Relaxed structures from a DFT study of IrF adsorbed on Ir(211) precovered with 16.4 B per nm²

They can include metastable forms and reference structures, such as a clean host or a free molecule. Learned potentials proposed many of the starting structures, and made any amorphous part.

A slab (B18FIr73), relaxed in rev-vdW-DF2 with the first 36 atoms held:
92
Lattice="10.5678 0 0 -2.1136 10.3543 0 0 0 25" pbc="T T F"
Ir 9.511 0.863 6
Ir 7.397 2.589 6
Ir 5.284 4.314 6
Ir 3.17 6.04 6
Ir 1.057 7.766 6
Ir -1.057 9.492 6
Ir 3.523 0 6.788
Ir 1.409 1.726 6.788
Ir -0.705 3.451 6.788
Ir 7.75 5.177 6.788
Ir 5.636 6.903 6.788
Ir 3.523 8.629 6.788
Ir 5.988 0.863 7.575
Ir 3.875 2.589 7.575
Ir 1.761 4.314 7.575
Ir -0.352 6.04 7.575
Ir 8.102 7.766 7.575
Ir 5.988 9.492 7.575
Ir 0 0 8.363
Ir 8.454 1.726 8.363
Ir 6.341 3.451 8.363
Ir 4.227 5.177 8.363
Ir 2.114 6.903 8.363
Ir 0 8.629 8.363
Ir 2.466 0.863 9.151
Ir 0.352 2.589 9.151
Ir 8.806 4.314 9.151
Ir 6.693 6.04 9.151
Ir 4.579 7.766 9.151
Ir 2.466 9.492 9.151
Ir 7.045 0 9.938
Ir 4.932 1.726 9.938
Ir 2.818 3.451 9.938
Ir 0.705 5.177 9.938
Ir -1.409 6.903 9.938
Ir 7.045 8.629 9.938
Ir 9.508 0.854 10.681
Ir 7.384 2.571 10.688
Ir 5.283 4.308 10.702
Ir 3.153 6.018 10.698
Ir 1.049 7.76 10.676
Ir -1.062 9.483 10.684
Ir 1.412 1.717 11.473
Ir -0.687 3.44 11.482
Ir 7.733 5.179 11.473
Ir 5.645 6.877 11.473
Ir 3.522 8.615 11.472
Ir 1.395 10.35 11.494
Ir -0.37 6.043 12.246
Ir 5.992 9.488 12.235
Ir 5.987 0.858 12.26
Ir 3.881 2.59 12.301
Ir 1.753 4.306 12.294
Ir 8.071 7.74 12.273
Ir 6.356 3.468 13.045
Ir 4.241 5.187 13.136
Ir 2.168 6.908 13.147
Ir -2.107 10.343 13.091
Ir 8.433 1.689 13.166
Ir 0.022 8.703 13.16
Ir 8.787 4.248 13.724
Ir 4.626 7.774 13.748
Ir 0.331 2.53 13.849
Ir 2.489 0.874 13.938
Ir 2.469 9.485 13.852
B 0.51 7.149 14.41
Ir 5.034 1.816 14.665
Ir 9.047 6.896 14.661
Ir 7.023 8.657 14.717
B 9.145 0.477 14.78
Ir 2.901 3.531 14.837
Ir 0.683 5.145 14.791
B -1.379 9.04 14.78
Ir 7.036 0.083 14.909
B 5.074 3.918 14.896
B 2.84 5.756 14.893
Ir 6.732 5.263 15.079
B 7.204 2.198 15.193
B 4.587 5.667 15.308
B 8.072 3.558 15.708
B 8.843 5.099 15.727
B 5.765 7.005 15.659
Ir 0.409 0.456 15.76
B 4.009 7.238 15.825
B 3.437 8.854 15.792
B 0.821 2.977 15.883
B -0.659 3.744 15.879
B 5.179 8.546 15.854
B 2.663 10.328 15.874
B 3.501 1.052 16.034
B 2.077 1.849 16.074
F 0.144 0.057 17.633

A slab (B18FIr73), relaxed in rev-vdW-DF2 with the first 36 atoms held:
92
Lattice="10.5678 0 0 -2.1136 10.3543 0 0 0 25" pbc="T T F"
Ir 9.511 0.863 6
Ir 7.397 2.589 6
Ir 5.284 4.314 6
Ir 3.17 6.04 6
Ir 1.057 7.766 6
Ir -1.057 9.492 6
Ir 3.523 0 6.788
Ir 1.409 1.726 6.788
Ir -0.705 3.451 6.788
Ir 7.75 5.177 6.788
Ir 5.636 6.903 6.788
Ir 3.523 8.629 6.788
Ir 5.988 0.863 7.575
Ir 3.875 2.589 7.575
Ir 1.761 4.314 7.575
Ir -0.352 6.04 7.575
Ir 8.102 7.766 7.575
Ir 5.988 9.492 7.575
Ir 0 0 8.363
Ir 8.454 1.726 8.363
Ir 6.341 3.451 8.363
Ir 4.227 5.177 8.363
Ir 2.114 6.903 8.363
Ir 0 8.629 8.363
Ir 2.466 0.863 9.151
Ir 0.352 2.589 9.151
Ir 8.806 4.314 9.151
Ir 6.693 6.04 9.151
Ir 4.579 7.766 9.151
Ir 2.466 9.492 9.151
Ir 7.045 0 9.938
Ir 4.932 1.726 9.938
Ir 2.818 3.451 9.938
Ir 0.705 5.177 9.938
Ir -1.409 6.903 9.938
Ir 7.045 8.629 9.938
Ir 9.5 0.859 10.675
Ir 7.39 2.569 10.677
Ir 5.291 4.322 10.697
Ir 3.15 6.022 10.692
Ir 1.052 7.757 10.67
Ir -1.068 9.477 10.685
Ir 1.396 1.706 11.483
Ir -0.694 3.447 11.481
Ir 7.74 5.183 11.482
Ir 5.647 6.887 11.473
Ir 3.508 8.613 11.464
Ir 1.395 10.347 11.477
Ir 5.988 0.854 12.282
Ir 3.882 2.596 12.27
Ir 1.756 4.303 12.275
Ir -0.364 6.051 12.268
Ir 8.074 7.742 12.299
Ir 5.991 9.479 12.253
Ir 6.347 3.417 13.02
Ir 8.457 1.753 13.109
Ir 4.227 5.174 13.087
Ir 2.171 6.898 13.133
Ir 0.003 8.696 13.116
Ir -2.08 10.342 13.165
Ir 2.441 0.892 13.841
Ir 0.342 2.599 13.843
Ir 8.797 4.277 13.77
Ir 4.606 7.763 13.768
Ir 2.472 9.483 13.929
B 0.503 7.124 14.353
B 9.03 0.291 14.469
Ir 9.075 6.941 14.706
Ir 4.998 1.788 14.757
B 5.114 3.897 14.787
Ir 0.732 5.122 14.789
Ir 7.047 8.609 14.795
Ir 7.044 0.072 14.9
Ir 6.615 5.36 14.912
B -1.263 9.235 14.884
Ir 3.006 3.645 14.986
B 2.731 5.86 15.109
B 4.471 5.544 15.304
B 7.052 2.15 15.357
B 3.67 0.044 15.497
B 3.492 8.751 15.514
B 7.832 3.649 15.651
B 5.666 6.957 15.728
B 3.183 1.688 15.834
B 1.503 2.042 15.827
B 8.478 5.277 15.826
B 3.93 7.148 15.821
B 5.136 8.517 15.914
B 0.278 3.079 15.962
B 9.593 4.061 15.983
Ir 1.865 0.028 16.398
F -0.792 9.487 17.983

A slab (B18FIr73), relaxed in rev-vdW-DF2 with the first 36 atoms held:
92
Lattice="10.5678 0 0 -2.1136 10.3543 0 0 0 25" pbc="T T F"
Ir 9.511 0.863 6
Ir 7.397 2.589 6
Ir 5.284 4.314 6
Ir 3.17 6.04 6
Ir 1.057 7.766 6
Ir -1.057 9.492 6
Ir 3.523 0 6.788
Ir 1.409 1.726 6.788
Ir -0.705 3.451 6.788
Ir 7.75 5.177 6.788
Ir 5.636 6.903 6.788
Ir 3.523 8.629 6.788
Ir 5.988 0.863 7.575
Ir 3.875 2.589 7.575
Ir 1.761 4.314 7.575
Ir -0.352 6.04 7.575
Ir 8.102 7.766 7.575
Ir 5.988 9.492 7.575
Ir 0 0 8.363
Ir 8.454 1.726 8.363
Ir 6.341 3.451 8.363
Ir 4.227 5.177 8.363
Ir 2.114 6.903 8.363
Ir 0 8.629 8.363
Ir 2.466 0.863 9.151
Ir 0.352 2.589 9.151
Ir 8.806 4.314 9.151
Ir 6.693 6.04 9.151
Ir 4.579 7.766 9.151
Ir 2.466 9.492 9.151
Ir 7.045 0 9.938
Ir 4.932 1.726 9.938
Ir 2.818 3.451 9.938
Ir 0.705 5.177 9.938
Ir -1.409 6.903 9.938
Ir 7.045 8.629 9.938
Ir 9.498 0.85 10.678
Ir 7.396 2.572 10.676
Ir 5.286 4.314 10.693
Ir 3.152 6.026 10.682
Ir 1.044 7.758 10.673
Ir -1.067 9.484 10.676
Ir 1.395 1.709 11.474
Ir -0.7 3.435 11.484
Ir 7.739 5.18 11.477
Ir 5.646 6.894 11.473
Ir 3.491 8.62 11.48
Ir 1.385 10.353 11.495
Ir 5.967 9.465 12.243
Ir 5.982 0.848 12.3
Ir 3.885 2.604 12.257
Ir 1.763 4.329 12.277
Ir -0.351 6.043 12.262
Ir 8.078 7.732 12.306
Ir 6.363 3.414 13.02
Ir 4.258 5.204 13.025
Ir 2.1 6.903 13.135
Ir 0.031 8.655 13.103
Ir 0.029 0.056 13.153
Ir 8.448 1.752 13.152
Ir 4.544 7.752 13.745
Ir 8.829 4.287 13.762
Ir 2.443 0.919 13.935
Ir 0.371 2.628 13.85
Ir 2.423 9.469 13.911
B 8.946 0.159 14.395
B -1.607 8.842 14.393
Ir 5.017 1.797 14.73
Ir 0.756 5.198 14.745
Ir -1.362 6.849 14.693
B 5.171 3.883 14.815
Ir 6.931 8.475 14.781
Ir 6.968 0.021 14.893
Ir 3.056 3.721 14.901
Ir 6.63 5.361 14.891
B 0.743 7.465 14.86
B 2.743 5.894 15.091
B 7.117 2.146 15.254
B 4.481 5.494 15.282
B 3.574 0.131 15.589
B 7.862 3.641 15.629
B 1.615 2.228 15.693
B 5.622 6.915 15.719
B 3.207 1.775 15.837
B 3.922 7.074 15.791
B 3.316 8.738 15.8
B 8.446 5.271 15.861
B 4.976 8.455 15.896
B 0.314 3.129 15.965
B 9.623 4.112 15.963
Ir 1.411 8.683 16.397
F 0.69 8.234 18.097

A slab (B18FIr73), relaxed in rev-vdW-DF2 with the first 36 atoms held:
92
Lattice="10.5678 0 0 -2.1136 10.3543 0 0 0 25" pbc="T T F"
Ir 9.511 0.863 6
Ir 7.397 2.589 6
Ir 5.284 4.314 6
Ir 3.17 6.04 6
Ir 1.057 7.766 6
Ir -1.057 9.492 6
Ir 3.523 0 6.788
Ir 1.409 1.726 6.788
Ir -0.705 3.451 6.788
Ir 7.75 5.177 6.788
Ir 5.636 6.903 6.788
Ir 3.523 8.629 6.788
Ir 5.988 0.863 7.575
Ir 3.875 2.589 7.575
Ir 1.761 4.314 7.575
Ir -0.352 6.04 7.575
Ir 8.102 7.766 7.575
Ir 5.988 9.492 7.575
Ir 0 0 8.363
Ir 8.454 1.726 8.363
Ir 6.341 3.451 8.363
Ir 4.227 5.177 8.363
Ir 2.114 6.903 8.363
Ir 0 8.629 8.363
Ir 2.466 0.863 9.151
Ir 0.352 2.589 9.151
Ir 8.806 4.314 9.151
Ir 6.693 6.04 9.151
Ir 4.579 7.766 9.151
Ir 2.466 9.492 9.151
Ir 7.045 0 9.938
Ir 4.932 1.726 9.938
Ir 2.818 3.451 9.938
Ir 0.705 5.177 9.938
Ir -1.409 6.903 9.938
Ir 7.045 8.629 9.938
Ir 9.502 0.851 10.684
Ir 7.388 2.574 10.674
Ir 5.282 4.31 10.691
Ir 3.162 6.023 10.675
Ir 1.043 7.755 10.687
Ir -1.069 9.484 10.688
Ir 1.411 1.702 11.493
Ir -0.7 3.442 11.481
Ir 7.738 5.189 11.464
Ir 5.642 6.883 11.492
Ir 3.505 8.625 11.464
Ir 1.376 10.341 11.497
Ir 5.992 0.876 12.272
Ir 3.875 2.604 12.264
Ir 1.756 4.327 12.274
Ir -0.363 6.041 12.266
Ir 8.075 7.737 12.309
Ir 5.961 9.462 12.256
Ir 6.374 3.48 13.019
Ir 4.207 5.17 13.03
Ir 2.073 6.919 13.042
Ir 8.458 1.77 13.105
Ir 0.038 0.056 13.166
Ir 0.049 8.662 13.207
Ir 0.364 2.62 13.834
Ir 8.796 4.287 13.777
Ir 4.489 7.701 13.78
Ir 2.498 9.518 13.833
Ir 2.474 0.883 14.006
B 8.947 0.209 14.393
B -1.668 8.811 14.401
Ir 5.012 1.883 14.677
Ir 0.734 5.148 14.738
Ir 9.171 6.816 14.683
B 5.162 3.997 14.805
B 0.764 7.323 14.779
Ir 6.862 8.522 14.793
Ir 6.976 0.118 14.866
Ir 6.569 5.511 14.941
Ir 3.093 3.823 15.107
B 4.394 5.687 15.234
B 7.057 2.212 15.299
B 7.768 3.713 15.639
B 4.066 0.141 15.651
B 1.643 2.189 15.664
B 2.611 5.735 15.813
B 5.458 7.072 15.785
B 4.734 8.622 15.847
B 3.241 1.639 15.85
B 0.314 3.092 15.933
B 9.608 4.098 15.925
B 8.408 5.277 15.885
B 3.715 7.217 15.904
B 2.859 8.96 15.928
Ir 1.71 7.37 16.61
F 0.209 7.664 17.796

A slab (B18FIr73), relaxed in rev-vdW-DF2 with the first 36 atoms held:
92
Lattice="10.5678 0 0 -2.1136 10.3543 0 0 0 25" pbc="T T F"
Ir 9.511 0.863 6
Ir 7.397 2.589 6
Ir 5.284 4.314 6
Ir 3.17 6.04 6
Ir 1.057 7.766 6
Ir -1.057 9.492 6
Ir 3.523 0 6.788
Ir 1.409 1.726 6.788
Ir -0.705 3.451 6.788
Ir 7.75 5.177 6.788
Ir 5.636 6.903 6.788
Ir 3.523 8.629 6.788
Ir 5.988 0.863 7.575
Ir 3.875 2.589 7.575
Ir 1.761 4.314 7.575
Ir -0.352 6.04 7.575
Ir 8.102 7.766 7.575
Ir 5.988 9.492 7.575
Ir 0 0 8.363
Ir 8.454 1.726 8.363
Ir 6.341 3.451 8.363
Ir 4.227 5.177 8.363
Ir 2.114 6.903 8.363
Ir 0 8.629 8.363
Ir 2.466 0.863 9.151
Ir 0.352 2.589 9.151
Ir 8.806 4.314 9.151
Ir 6.693 6.04 9.151
Ir 4.579 7.766 9.151
Ir 2.466 9.492 9.151
Ir 7.045 0 9.938
Ir 4.932 1.726 9.938
Ir 2.818 3.451 9.938
Ir 0.705 5.177 9.938
Ir -1.409 6.903 9.938
Ir 7.045 8.629 9.938
Ir 9.506 0.854 10.675
Ir 7.393 2.571 10.675
Ir 5.284 4.309 10.684
Ir 3.142 6.031 10.712
Ir 1.048 7.754 10.689
Ir -1.065 9.483 10.68
Ir 1.405 1.713 11.487
Ir -0.698 3.436 11.486
Ir 7.737 5.183 11.472
Ir 5.651 6.888 11.464
Ir 3.5 8.62 11.479
Ir 1.387 10.347 11.504
Ir 5.976 9.476 12.243
Ir 5.978 0.846 12.279
Ir 3.882 2.598 12.252
Ir 1.755 4.318 12.28
Ir -0.369 6.032 12.253
Ir 8.074 7.733 12.288
Ir 6.38 3.451 13.01
Ir 4.258 5.197 13.027
Ir 8.458 1.742 13.126
Ir 0.038 8.681 13.15
Ir 0.034 0.046 13.156
Ir 2.122 6.883 13.21
Ir 4.576 7.743 13.744
Ir 8.789 4.275 13.767
Ir 2.461 0.898 13.936
Ir 0.367 2.612 13.854
Ir 2.466 9.465 13.929
B -1.609 8.867 14.441
B 9.001 0.225 14.453
Ir 5.001 1.818 14.607
B 0.572 7.266 14.648
Ir 9.096 6.832 14.664
Ir 6.988 0.107 14.829
B 5.122 3.883 14.793
Ir 0.639 5.103 14.838
Ir 6.911 8.534 14.775
Ir 2.974 3.611 14.864
Ir 6.564 5.406 14.967
B 7.097 2.221 15.16
B 4.382 5.371 15.28
B 2.655 5.733 15.276
B 1.614 2.094 15.704
B 7.804 3.667 15.666
B 3.918 6.986 15.696
B 8.464 5.231 15.85
B 5.644 7.071 15.762
B 4.792 8.539 15.846
B 3.197 1.529 15.871
B 4.341 0.34 16.047
B 0.265 2.959 15.982
B 9.585 3.979 15.977
Ir 2.006 7.621 16.079
B 3.243 9.405 16.054
F 1.559 7.529 17.945
